Relaxed structures from a DFT study of interstitial H near the interface of SiO2 on the polar faces of 4H-SiC

They can include metastable forms and reference structures, such as a clean host or a free molecule. Learned potentials proposed many of the starting structures, and made any amorphous part.

A periodic cell (C91H9O63Si120, charge -2, net moment 1 μB), relaxed in r2SCAN:
283
Lattice="11.0972 0 0 -0.4268 11.089 0 -0.8096 0.6209 25.9901" pbc="T T T"
C 4.047 4.628 0.498
C 4.921 1.628 0.643
C 3.158 7.622 0.627
C 7.95 1.042 0.74
C 0.962 5.293 0.732
C 6.149 6.855 0.698
C 8.265 9.022 0.701
C 10.838 0.104 0.758
C 1.878 2.378 0.754
C 9.998 3.051 0.777
C 7.017 3.887 0.779
C 9.17 6.06 0.813
C 0.17 8.283 0.803
C 5.291 9.809 0.784
C 2.303 10.558 0.759
Si 3.617 2.893 1.235
Si 2.748 5.847 1.179
Si 5.719 5.124 1.302
Si 4.867 8.076 1.34
Si 1.881 8.813 1.343
Si 7.023 10.315 1.282
Si 1.44 0.662 1.384
Si 6.579 2.172 1.355
Si 0.592 3.564 1.389
Si 8.723 4.311 1.388
Si -0.239 6.579 1.439
Si 7.841 7.316 1.356
Si 9.969 9.495 1.381
Si 4.022 11.039 1.362
Si 9.63 1.361 1.499
C 2.739 5.831 3.129
C 6.578 2.142 3.235
C 3.603 2.889 3.166
C 5.715 5.103 3.199
C 7.862 7.307 3.237
C 4.864 8.064 3.22
C 1.892 8.793 3.229
C 7.021 10.298 3.196
C 4.023 11.029 3.239
C 1.455 0.657 3.261
C 9.584 1.382 3.332
C 0.602 3.601 3.263
C 8.722 4.345 3.262
C -0.238 6.564 3.288
C 9.986 9.515 3.262
Si 5.296 3.375 3.84
Si 2.319 4.115 3.826
Si 4.434 6.331 3.821
Si 6.576 8.562 3.836
Si 6.162 0.418 3.862
Si 3.169 1.165 3.857
Si 0.194 1.886 3.91
Si 8.282 2.618 3.897
Si 10.433 4.833 3.896
Si 7.425 5.581 3.86
Si 1.481 7.056 3.853
Si 9.568 7.793 3.889
Si 3.594 9.298 3.866
Si 0.609 10.015 3.879
Si 8.709 10.748 3.9
C 5.297 3.363 5.745
C 2.324 4.105 5.74
C 4.439 6.323 5.731
C 1.474 7.056 5.749
C 6.578 8.546 5.74
C 6.156 0.404 5.757
C 3.17 1.153 5.757
C 0.186 1.88 5.794
C 8.283 2.619 5.779
C 10.425 4.833 5.777
C 7.428 5.579 5.753
C 9.569 7.791 5.773
C 3.592 9.286 5.76
C 0.607 10.011 5.772
C 8.712 10.743 5.784
Si 1.468 0.651 6.401
Si 9.566 1.386 6.4
Si 6.572 2.127 6.389
Si 3.598 2.873 6.386
Si 0.619 3.61 6.394
Si 8.711 4.347 6.39
Si 5.717 5.091 6.371
Si 2.744 5.827 6.382
Si -0.236 6.561 6.383
Si 7.853 7.309 6.375
Si 4.87 8.05 6.37
Si 1.891 8.781 6.39
Si 9.998 9.516 6.4
Si 7.001 10.265 6.396
Si 4.023 11.01 6.391
C 1.467 0.655 8.288
C 9.566 1.391 8.279
C 6.57 2.125 8.277
C 3.599 2.869 8.283
C 0.618 3.613 8.279
C 8.714 4.349 8.269
C 5.715 5.095 8.257
C 2.74 5.83 8.275
C -0.238 6.567 8.264
C 7.853 7.317 8.254
C 4.871 8.054 8.262
C 1.89 8.783 8.282
C 10.001 9.524 8.281
C 7.001 10.272 8.283
C 4.023 11.012 8.289
Si 7.86 0.909 8.925
Si 4.874 1.643 8.949
Si 1.895 2.385 8.925
Si 10.006 3.113 8.906
Si 6.992 3.853 8.882
Si 4.011 4.594 8.913
Si 1.034 5.335 8.92
Si 9.141 6.089 8.874
Si 6.147 6.822 8.894
Si 3.174 7.552 8.915
Si 0.181 8.284 8.913
Si 8.285 9.041 8.903
Si 5.297 9.773 8.92
Si 2.32 10.509 8.915
Si -0.674 11.254 8.911
C 6.982 3.851 10.746
C 9.134 6.098 10.736
C 7.868 0.917 10.829
C 1.898 2.386 10.821
C 10.005 3.116 10.789
C 4.004 4.595 10.799
C 1.03 5.33 10.824
C 6.143 6.827 10.777
C 3.176 7.555 10.817
C 0.177 8.273 10.806
C 8.285 9.051 10.78
C 5.299 9.776 10.821
C 2.321 10.506 10.802
C -0.671 11.258 10.795
C 4.88 1.643 10.88
Si 8.684 4.376 11.32
Si 1.467 0.655 11.407
Si 5.73 5.093 11.394
Si 2.742 5.829 11.447
Si -0.28 6.535 11.439
Si 7.852 7.311 11.4
Si 1.884 8.781 11.423
Si 9.999 9.527 11.4
Si 7.011 10.275 11.438
Si 9.583 1.404 11.458
Si 6.611 2.16 11.488
Si 3.591 2.891 11.495
Si 0.604 3.601 11.463
Si 4.886 8.052 11.461
Si 4.016 10.988 11.48
C 8.653 4.399 13.095
C 5.712 5.089 13.216
C 7.856 7.337 13.239
C 1.487 0.64 13.264
C 2.741 5.848 13.348
C 1.871 8.774 13.297
C 10.012 9.526 13.271
C 7.007 10.29 13.325
C 9.609 1.399 13.39
C 6.643 2.168 13.433
C 0.601 3.581 13.378
C -0.304 6.493 13.352
C 4.894 8.053 13.398
C 4.018 10.966 13.4
C 3.588 2.897 13.452
Si 10.256 4.699 13.945
Si 4.5 6.292 13.897
Si 1.398 7.055 13.907
Si 9.549 7.78 13.851
Si 6.641 8.543 13.95
Si 0.612 10.012 13.885
Si 8.73 10.752 13.916
Si 6.164 0.426 13.969
Si 3.168 1.13 13.953
Si 0.24 1.834 13.974
Si 8.447 2.801 13.987
Si 5.352 3.424 13.95
Si 2.26 4.17 14.028
Si 7.422 5.597 14.041
Si 3.547 9.205 14.029
C 9.454 3.728 15.434
H 1.276 7.141 15.357
O 4.684 6.174 15.537
O 9.503 7.939 15.485
O 0.69 10.165 15.538
O 6.044 0.393 15.591
O 2.975 0.998 15.591
O 0.44 1.591 15.642
O 5.47 3.604 15.59
O 6.949 8.604 15.594
O 8.733 10.518 15.561
O 2.035 4.449 15.658
O 3.328 8.942 15.658
H 8.764 4.373 15.973
H 10.097 3.222 16.144
Si 8.454 9.005 16.121
Si 1.553 0.503 16.209
Si 5.259 4.957 16.461
Si 6.207 0.72 17.143
H 10.323 1.515 17.101
Si 2.462 5.117 17.081
O 2.435 6.738 17.111
Si 3.086 8.225 17.105
O 7.427 1.764 17.324
O 3.954 4.602 17.407
O 6.312 5.303 17.645
O 4.867 1.418 17.748
O 8.728 8.953 17.695
O 4.548 8.157 17.787
O 1.234 11.481 17.818
O 6.079 10.39 17.884
O 9.98 1.433 18
O 2.109 9.087 18.079
O 1.551 4.562 18.308
Si 8.584 2.119 18.393
O 8.737 3.735 18.535
Si 5.577 9.045 18.64
O 8.953 6.464 18.692
Si 8.388 7.969 18.924
Si 1.49 10.312 18.936
Si 4.567 2.2 19.137
O 6.777 8.049 19.065
Si 5.882 5.027 19.217
O 3.008 2.589 19.297
O 5.512 3.463 19.384
Si 8.697 5.057 19.472
Si 1.899 3.701 19.643
O 0.074 10.008 19.648
H 4.831 5.907 19.718
O 8.117 1.443 19.793
O 4.844 9.532 19.984
O 7.222 5.214 20.121
O 0.533 3.004 20.174
O 2.51 10.668 20.17
O 4.984 1.152 20.291
O 9.059 8.569 20.256
O 9.794 4.861 20.64
Si 4.065 10.756 20.67
Si 10.091 9.68 20.805
O 2.437 4.652 20.875
Si 8.659 1.154 21.28
Si -0.514 3.595 21.278
O 9.24 10.969 21.292
O 9.536 2.456 21.709
O 1.043 6.692 21.75
O -0.236 9.018 22.068
O 7.351 0.928 22.228
Si 1.65 5.243 22.172
O 4.526 10.658 22.221
O 0.412 4.206 22.482
Si 0.189 7.631 22.759
Si 5.615 11.521 23.078
O 9.959 6.793 23.202
O 2.525 5.505 23.505
O 5.198 1.566 23.823
O 1.142 7.913 24.04
O 8.836 4.455 24.086
O 4.102 3.696 24.215
O 9.743 2.025 24.313
O 5.066 5.991 24.302
O 3.926 8.186 24.27
O 6.662 8.247 24.272
O 2.37 10.116 24.329
O 8.693 10.373 24.323
O 6.148 10.65 24.314
O -0.014 11.238 24.33
O 2.606 1.582 24.361
Si 9.583 5.873 24.476
Si 3.669 5.171 24.615
Si 4.06 2.202 24.757
Si 5.309 7.511 24.827
Si 2.432 8.563 24.776
Si 7.305 9.666 24.844
Si 1.485 11.319 24.912
Si 9.618 11.621 24.893
Si 8.782 3.122 25.048
O 7.424 2.15 25.32
O -0.1 5.668 25.284
O 8.536 6.76 25.35
H 0.986 3.013 25.65
H 6.241 4.493 25.674
H -0.662 8.857 25.698
H 4.45 10.442 25.682

A periodic cell (C91H9O63Si120, charge -1), relaxed in r2SCAN:
283
Lattice="11.0972 0 0 -0.4268 11.089 0 -0.8096 0.6209 25.9901" pbc="T T T"
C 4.061 4.631 0.501
C 4.933 1.63 0.641
C 3.171 7.62 0.622
C 7.962 1.037 0.731
C 0.973 5.296 0.723
C 6.158 6.857 0.694
C 8.275 9.023 0.694
C 10.851 0.106 0.757
C 1.887 2.378 0.753
C 10.015 3.047 0.779
C 7.034 3.885 0.772
C 9.184 6.062 0.808
C 0.183 8.283 0.796
C 5.305 9.81 0.776
C 2.318 10.555 0.752
Si 3.627 2.894 1.232
Si 2.755 5.848 1.17
Si 6.597 2.171 1.345
Si 5.739 5.125 1.293
Si 7.854 7.316 1.348
Si 4.878 8.079 1.33
Si 1.896 8.812 1.339
Si 7.034 10.316 1.268
Si 1.46 0.657 1.375
Si 0.607 3.574 1.381
Si 8.739 4.313 1.387
Si -0.224 6.58 1.432
Si 9.983 9.494 1.373
Si 4.035 11.037 1.357
Si 9.634 1.36 1.49
C 2.752 5.838 3.123
C 6.596 2.147 3.229
C 3.621 2.894 3.157
C 5.73 5.106 3.191
C 7.877 7.313 3.228
C 4.88 8.065 3.211
C 1.907 8.798 3.225
C 7.035 10.306 3.186
C 4.037 11.031 3.233
C 1.47 0.664 3.252
C 9.603 1.384 3.323
C 0.619 3.605 3.256
C 8.737 4.351 3.258
C -0.22 6.565 3.284
C 10.001 9.515 3.252
Si 5.311 3.382 3.843
Si 2.34 4.12 3.823
Si 4.451 6.334 3.826
Si 6.594 8.564 3.837
Si 6.173 0.425 3.859
Si 3.187 1.174 3.852
Si 0.211 1.891 3.918
Si 8.299 2.628 3.891
Si 10.446 4.838 3.894
Si 7.44 5.588 3.857
Si 1.497 7.066 3.853
Si 9.583 7.797 3.887
Si 3.609 9.3 3.861
Si 0.621 10.021 3.875
Si 8.728 10.747 3.896
C 6.173 0.415 5.748
C 3.189 1.17 5.749
C 5.314 3.377 5.741
C 2.341 4.12 5.732
C 7.444 5.589 5.746
C 4.457 6.335 5.729
C 1.493 7.066 5.747
C 6.595 8.557 5.734
C 0.203 1.894 5.789
C 8.298 2.629 5.767
C 10.442 4.843 5.77
C 9.586 7.799 5.766
C 3.612 9.297 5.751
C 0.626 10.025 5.764
C 8.727 10.753 5.772
Si 1.487 0.667 6.398
Si 9.581 1.396 6.394
Si 6.588 2.138 6.388
Si 3.613 2.89 6.39
Si 0.637 3.623 6.392
Si 8.728 4.355 6.387
Si 5.734 5.103 6.374
Si 2.764 5.837 6.389
Si -0.219 6.57 6.384
Si 7.87 7.317 6.375
Si 4.888 8.06 6.374
Si 1.911 8.793 6.387
Si 10.013 9.526 6.392
Si 7.018 10.273 6.393
Si 4.04 11.021 6.387
C 7.87 7.32 8.25
C 1.489 0.672 8.276
C 9.581 1.397 8.261
C 6.582 2.131 8.267
C 3.612 2.888 8.282
C 0.637 3.625 8.268
C 8.731 4.352 8.258
C 5.736 5.104 8.257
C 2.763 5.836 8.283
C -0.218 6.572 8.259
C 4.89 8.058 8.263
C 1.911 8.793 8.27
C 10.015 9.531 8.262
C 7.016 10.275 8.274
C 4.037 11.016 8.274
Si 7.874 0.913 8.916
Si 4.878 1.648 8.939
Si 1.908 2.403 8.934
Si 10.028 3.116 8.89
Si 7.009 3.858 8.882
Si 4.043 4.606 8.933
Si 1.056 5.341 8.925
Si 9.159 6.089 8.874
Si 6.168 6.827 8.903
Si 3.192 7.562 8.921
Si 0.2 8.298 8.896
Si 8.302 9.045 8.897
Si 5.311 9.781 8.92
Si 2.334 10.521 8.912
Si -0.653 11.262 8.891
C 7.002 3.846 10.741
C 9.156 6.081 10.733
C 7.875 0.913 10.805
C 4.867 1.643 10.842
C 1.903 2.418 10.837
C 10.036 3.105 10.758
C 4.052 4.61 10.84
C 1.057 5.34 10.826
C 6.171 6.83 10.794
C 3.196 7.565 10.822
C 0.198 8.294 10.772
C 8.304 9.049 10.777
C 5.309 9.78 10.819
C 2.328 10.521 10.794
C -0.649 11.268 10.753
Si 8.724 4.32 11.307
Si 1.471 0.676 11.403
Si 9.593 1.4 11.44
Si 5.79 5.096 11.434
Si -0.25 6.566 11.401
Si 7.89 7.311 11.392
Si 1.897 8.799 11.416
Si 10.025 9.552 11.371
Si 7.023 10.28 11.432
Si 6.597 2.143 11.462
Si 3.605 2.898 11.506
Si 0.593 3.628 11.494
Si 2.769 5.84 11.467
Si 4.904 8.059 11.472
Si 4.019 10.997 11.475
C 8.714 4.273 13.074
C 10.035 9.567 13.23
C 1.48 0.689 13.258
C 9.619 1.374 13.31
C 6.57 2.123 13.326
C 5.84 5.102 13.32
C -0.268 6.567 13.271
C 7.914 7.321 13.259
C 1.882 8.8 13.289
C 7.017 10.283 13.316
C 2.784 5.86 13.37
C 4.922 8.056 13.415
C 4.004 10.968 13.397
C 3.594 2.926 13.464
C 0.553 3.648 13.457
Si 9.618 7.853 13.821
Si 6.149 0.425 13.947
Si 7.68 5.543 13.902
Si 4.554 6.299 13.941
Si 1.422 7.081 13.89
Si 0.622 10.056 13.873
Si 8.745 10.777 13.883
Si 3.161 1.153 13.956
Si 0.191 1.871 13.977
Si 5.38 3.399 13.961
Si 10.201 4.89 13.957
Si 6.673 8.545 13.953
Si 3.553 9.216 14.029
Si 8.339 2.632 14.085
Si 2.251 4.189 14.053
H 1.257 7.144 15.339
C 8.932 5.325 15.411
O 9.603 8.08 15.447
O 0.677 10.21 15.524
O 8.728 10.58 15.533
O 6.033 0.433 15.573
O 2.944 1.041 15.59
O 0.4 1.642 15.641
O 5.504 3.615 15.605
O 4.765 6.166 15.579
O 7.014 8.582 15.59
O 2.017 4.471 15.677
O 3.322 8.937 15.653
H 8.692 4.4 15.927
H 9.124 6.101 16.137
Si 8.504 9.074 16.108
Si 1.516 0.552 16.207
Si 5.183 4.906 16.522
H 10.268 1.686 16.982
Si 6.169 0.751 17.132
Si 2.405 5.128 17.109
O 2.426 6.745 17.113
Si 3.067 8.24 17.108
O 7.344 1.812 17.392
O 3.886 4.569 17.437
O 4.812 1.428 17.739
O 6.275 5.282 17.652
O 8.759 8.987 17.683
O 4.525 8.167 17.796
O 1.214 11.51 17.814
O 9.956 1.512 17.884
O 6.043 10.407 17.854
O 2.082 9.106 18.064
O 1.502 4.579 18.339
Si 8.576 2.166 18.36
O 8.732 3.786 18.498
Si 5.566 9.065 18.624
O 8.954 6.507 18.7
Si 8.39 8.015 18.915
Si 1.478 10.338 18.924
O 6.779 8.077 19.026
Si 4.544 2.207 19.136
Si 5.88 5.03 19.24
O 2.984 2.593 19.311
O 5.483 3.473 19.402
Si 8.7 5.087 19.459
Si 1.875 3.701 19.66
H 4.834 5.923 19.73
O 0.069 10.036 19.652
O 8.184 1.48 19.782
O 4.856 9.544 19.986
O 7.228 5.228 20.121
O 0.517 3.001 20.206
O 2.511 10.677 20.154
O 4.984 1.16 20.284
O 9.037 8.623 20.257
O 9.795 4.882 20.631
Si 4.063 10.765 20.659
Si 10.089 9.713 20.808
O 2.427 4.654 20.887
Si 8.674 1.187 21.279
Si -0.529 3.62 21.292
O 9.263 11.008 21.323
O 9.516 2.497 21.751
O 1.055 6.713 21.752
O -0.242 9.033 22.068
O 7.352 0.94 22.21
Si 1.646 5.259 22.176
O 4.518 10.673 22.217
O 0.395 4.241 22.497
Si 0.19 7.649 22.751
Si 5.623 11.526 23.058
O 9.965 6.801 23.2
O 2.526 5.518 23.512
O 5.221 1.57 23.831
O 1.136 7.927 24.044
O 8.836 4.46 24.097
O 4.1 3.699 24.218
O 9.773 2.032 24.32
O 5.08 5.986 24.307
O 3.934 8.176 24.265
O 6.676 8.244 24.275
O 2.393 10.115 24.332
O 8.708 10.375 24.329
O 6.16 10.65 24.296
O 0.001 11.231 24.33
O 2.621 1.581 24.363
Si 9.594 5.878 24.468
Si 3.675 5.176 24.606
Si 4.074 2.203 24.748
Si 5.32 7.509 24.818
Si 2.441 8.559 24.764
Si 7.314 9.67 24.831
Si 1.5 11.316 24.902
Si 9.634 11.623 24.885
Si 8.802 3.121 25.043
O 7.449 2.139 25.32
O -0.089 5.666 25.281
O 8.55 6.763 25.349
H 0.995 3.011 25.648
H 6.256 4.495 25.667
H -0.646 8.856 25.691
H 4.464 10.442 25.673

A periodic cell (C91H9O63Si120, charge -1), relaxed in r2SCAN:
283
Lattice="11.0972 0 0 -0.4268 11.089 0 -0.8096 0.6209 25.9901" pbc="T T T"
C 4.048 4.624 0.504
C 4.92 1.623 0.647
C 3.157 7.613 0.626
C 7.948 1.03 0.736
C 0.959 5.289 0.728
C 6.145 6.851 0.699
C 8.263 9.016 0.701
C 10.837 0.1 0.761
C 1.873 2.371 0.757
C 10.001 3.04 0.784
C 7.021 3.878 0.776
C 9.171 6.055 0.812
C 0.169 8.277 0.801
C 5.291 9.804 0.782
C 2.305 10.549 0.756
Si 3.613 2.887 1.235
Si 2.741 5.841 1.173
Si 5.726 5.118 1.296
Si 4.864 8.073 1.334
Si 1.882 8.806 1.342
Si 7.02 10.309 1.273
Si 1.446 0.65 1.379
Si 6.584 2.164 1.35
Si 0.592 3.567 1.385
Si 8.725 4.306 1.392
Si -0.238 6.573 1.436
Si 7.841 7.309 1.353
Si 9.97 9.488 1.378
Si 4.021 11.031 1.362
Si 9.62 1.354 1.496
C 2.737 5.831 3.126
C 6.582 2.14 3.235
C 3.607 2.887 3.161
C 5.716 5.1 3.194
C 7.863 7.306 3.233
C 4.866 8.06 3.216
C 1.892 8.793 3.228
C 7.022 10.301 3.192
C 4.023 11.024 3.238
C 1.455 0.657 3.256
C 9.589 1.378 3.329
C 0.605 3.598 3.262
C 8.723 4.345 3.263
C -0.235 6.559 3.287
C 9.986 9.51 3.257
Si 5.297 3.375 3.846
Si 2.326 4.113 3.827
Si 4.436 6.328 3.828
Si 6.58 8.559 3.841
Si 6.158 0.419 3.865
Si 3.172 1.166 3.856
Si 0.197 1.885 3.925
Si 8.286 2.622 3.897
Si 10.431 4.832 3.899
Si 7.426 5.582 3.861
Si 1.482 7.06 3.855
Si 9.569 7.792 3.892
Si 3.594 9.295 3.866
Si 0.606 10.015 3.88
Si 8.714 10.742 3.904
C 5.3 3.37 5.743
C 2.325 4.112 5.737
C 7.43 5.584 5.749
C 4.441 6.33 5.729
C 1.476 7.062 5.747
C 6.579 8.554 5.737
C 6.158 0.41 5.754
C 3.171 1.161 5.753
C 0.187 1.887 5.796
C 8.285 2.623 5.776
C 10.427 4.838 5.775
C 9.571 7.796 5.77
C 3.594 9.293 5.757
C 0.609 10.018 5.768
C 8.713 10.749 5.782
Si 1.47 0.656 6.405
Si 9.567 1.391 6.405
Si 6.574 2.132 6.392
Si 3.599 2.879 6.389
Si 0.62 3.616 6.399
Si 8.714 4.351 6.392
Si 5.719 5.097 6.375
Si 2.746 5.833 6.386
Si -0.235 6.567 6.386
Si 7.855 7.314 6.377
Si 4.871 8.056 6.374
Si 1.893 8.787 6.393
Si 10 9.521 6.403
Si 7.003 10.27 6.399
Si 4.025 11.017 6.394
C 7.854 7.32 8.25
C 1.469 0.658 8.285
C 9.567 1.393 8.277
C 6.572 2.128 8.273
C 3.6 2.871 8.278
C 0.62 3.616 8.277
C 8.715 4.351 8.264
C 5.716 5.098 8.254
C 2.74 5.833 8.272
C -0.236 6.569 8.261
C 4.872 8.056 8.259
C 1.891 8.786 8.278
C 10.003 9.526 8.277
C 7.001 10.275 8.28
C 4.024 11.014 8.285
Si 7.861 0.912 8.929
Si 1.897 2.388 8.927
Si 10.007 3.116 8.908
Si 6.993 3.856 8.884
Si 4.012 4.597 8.915
Si 1.035 5.338 8.924
Si 9.142 6.092 8.875
Si 6.148 6.825 8.896
Si 3.175 7.555 8.917
Si 0.182 8.286 8.915
Si 8.286 9.044 8.904
Si 5.298 9.776 8.923
Si 2.321 10.511 8.918
Si -0.673 11.256 8.912
Si 4.875 1.646 8.951
C 6.982 3.852 10.742
C 9.135 6.1 10.732
C 7.869 0.919 10.827
C 1.899 2.388 10.818
C 10.006 3.117 10.785
C 4.005 4.596 10.796
C 1.031 5.332 10.823
C 6.143 6.829 10.774
C 3.177 7.556 10.815
C 0.178 8.274 10.803
C 8.286 9.053 10.776
C 5.3 9.778 10.819
C 2.322 10.508 10.8
C -0.67 11.26 10.792
C 4.88 1.645 10.877
Si 8.685 4.378 11.319
Si 1.468 0.657 11.408
Si 5.731 5.096 11.395
Si 2.742 5.83 11.45
Si -0.279 6.537 11.44
Si 7.853 7.313 11.4
Si 1.885 8.783 11.424
Si 9.999 9.529 11.401
Si 7.012 10.277 11.44
Si 9.583 1.406 11.46
Si 6.611 2.162 11.491
Si 3.591 2.893 11.497
Si 0.604 3.603 11.464
Si 4.886 8.054 11.463
Si 4.017 10.989 11.482
C 8.655 4.4 13.09
C 5.712 5.091 13.214
C 7.857 7.341 13.235
C 1.487 0.643 13.261
C 2.742 5.85 13.346
C 1.871 8.777 13.295
C 10.012 9.529 13.268
C 7.008 10.293 13.323
C 9.609 1.401 13.387
C 6.643 2.171 13.431
C 3.588 2.901 13.45
C 0.601 3.583 13.375
C -0.304 6.496 13.35
C 4.895 8.055 13.397
C 4.018 10.969 13.398
Si 10.255 4.701 13.944
Si 4.501 6.294 13.9
Si 1.398 7.057 13.908
Si 9.549 7.783 13.851
Si 0.612 10.015 13.884
Si 8.73 10.754 13.917
Si 6.164 0.429 13.971
Si 3.169 1.133 13.954
Si 0.24 1.836 13.975
Si 8.448 2.805 13.986
Si 5.352 3.428 13.951
Si 2.259 4.172 14.028
Si 7.424 5.601 14.037
Si 6.642 8.546 13.951
Si 3.547 9.207 14.031
C 9.453 3.73 15.432
H 1.274 7.144 15.357
O 4.686 6.174 15.537
O 9.503 7.942 15.484
O 0.69 10.168 15.535
O 6.043 0.396 15.591
O 2.974 1.001 15.589
O 0.44 1.593 15.64
O 5.472 3.607 15.589
O 6.95 8.606 15.592
O 8.733 10.521 15.559
O 2.028 4.452 15.655
O 3.327 8.941 15.657
H 8.763 4.374 15.972
H 10.097 3.223 16.14
Si 8.455 9.008 16.123
Si 1.553 0.506 16.209
Si 5.251 4.956 16.466
Si 6.206 0.722 17.144
H 10.327 1.518 17.107
Si 2.455 5.118 17.082
O 2.432 6.738 17.109
Si 3.082 8.226 17.106
O 7.426 1.765 17.323
O 3.945 4.598 17.405
O 6.307 5.302 17.645
O 4.865 1.419 17.75
O 8.728 8.955 17.695
O 4.543 8.159 17.789
O 1.232 11.484 17.817
O 6.077 10.39 17.883
O 9.978 1.432 18.004
O 2.103 9.088 18.076
O 1.545 4.561 18.31
Si 8.583 2.121 18.392
O 8.738 3.736 18.536
Si 5.576 9.045 18.64
O 8.954 6.466 18.693
Si 8.386 7.97 18.924
Si 1.488 10.313 18.934
Si 4.566 2.202 19.139
O 6.776 8.048 19.062
Si 5.88 5.029 19.219
O 3.006 2.587 19.3
O 5.509 3.465 19.387
Si 8.695 5.059 19.471
Si 1.896 3.699 19.642
H 4.829 5.91 19.718
O 0.073 10.011 19.651
O 8.115 1.446 19.794
O 4.848 9.534 19.989
O 7.22 5.216 20.121
O 0.53 3.002 20.18
O 2.509 10.667 20.168
O 4.983 1.154 20.295
O 9.055 8.572 20.258
O 9.79 4.863 20.644
Si 4.063 10.757 20.666
Si 10.087 9.683 20.802
O 2.433 4.649 20.878
Si 8.659 1.157 21.278
Si -0.519 3.596 21.277
O 9.24 10.971 21.3
O 9.532 2.458 21.718
O 1.044 6.694 21.753
O -0.243 9.02 22.073
O 7.354 0.927 22.235
Si 1.644 5.241 22.169
O 4.518 10.661 22.224
O 0.404 4.21 22.487
Si 0.183 7.632 22.753
Si 5.616 11.516 23.071
O 9.956 6.789 23.203
O 2.519 5.504 23.509
O 5.209 1.561 23.837
O 1.13 7.91 24.046
O 8.823 4.451 24.101
O 4.095 3.691 24.226
O 9.755 2.023 24.318
O 5.068 5.979 24.313
O 3.924 8.171 24.27
O 6.665 8.236 24.281
O 2.376 10.106 24.335
O 8.696 10.366 24.334
O 6.146 10.642 24.312
O -0.013 11.228 24.333
O 2.61 1.573 24.368
Si 9.581 5.868 24.471
Si 3.665 5.168 24.608
Si 4.063 2.195 24.754
Si 5.309 7.502 24.823
Si 2.429 8.55 24.767
Si 7.303 9.661 24.839
Si 1.487 11.309 24.905
Si 9.62 11.616 24.888
Si 8.787 3.113 25.047
O 7.435 2.131 25.326
O -0.103 5.655 25.286
O 8.537 6.754 25.353
H 0.981 3.005 25.652
H 6.243 4.487 25.672
H -0.661 8.85 25.696
H 4.451 10.436 25.679
